Relaxed point defects in La2Zr2N3 (C2/m)

Each is one defect in a periodic cell, named by the atoms that it adds and removes. Nearby atoms may have rearranged, and its site needn't be the most stable one. Unless it was free, the lattice is the bulk crystal's, which may come from another functional.

One N vacancy (La16N23Zr16, net moment 0.1 μB), relaxed in r2SCAN:
55
Lattice="2.009 7.017 -5.7377 2.009 -7.017 -5.7377 -14.3671 0 5.8926" pbc="T T T"
N 0.299 0 -9.84
Zr 0.861 -3.503 -7.641
Zr 0.858 0 -7.641
Zr 0.861 3.503 -7.641
N -0.452 -1.752 -7.297
N -0.452 1.752 -7.297
La -2.418 0 -6.607
N -4.167 -1.745 -5.66
N 2.011 0 -5.741
N -4.167 1.745 -5.66
N -10.337 0 -5.565
La 0.245 -5.26 -4.785
La 0.249 -1.751 -4.785
La 0.249 1.751 -4.785
La 0.245 5.26 -4.785
La -5.936 -3.515 -4.701
La -5.929 0 -4.707
La -5.936 3.515 -4.701
N -1.715 -3.502 -4.087
N -1.721 0 -4.087
N -1.715 3.502 -4.087
N -7.907 -1.785 -4.003
N -7.907 1.785 -4.003
Zr -3.029 -5.267 -3.762
Zr -3.034 -1.753 -3.755
Zr -9.171 0 -3.764
Zr -3.034 1.753 -3.755
Zr -3.029 5.267 -3.762
Zr -1.155 0 -1.894
Zr -7.309 -5.272 -1.83
Zr -7.258 -1.885 -1.828
Zr -7.258 1.885 -1.828
Zr -7.309 5.272 -1.83
N -2.452 -1.755 -1.558
N -2.452 1.755 -1.558
N -8.646 -3.542 -1.482
N -8.646 3.542 -1.482
La -4.419 -3.516 -0.867
La -4.446 0 -0.865
La -4.419 3.516 -0.867
La -10.589 -5.265 -0.802
La -10.668 -1.779 -0.776
La -10.668 1.779 -0.776
La -10.589 5.265 -0.802
N -6.168 -1.76 0.061
N -6.168 1.76 0.061
N -12.348 -3.504 0.153
N -12.348 3.504 0.153
La -7.913 0 1.008
N -9.904 -1.753 1.71
N -9.904 1.753 1.71
Zr -11.222 -3.501 2.07
Zr -11.206 0 2.055
Zr -11.222 3.501 2.07
N -10.632 0 4.246
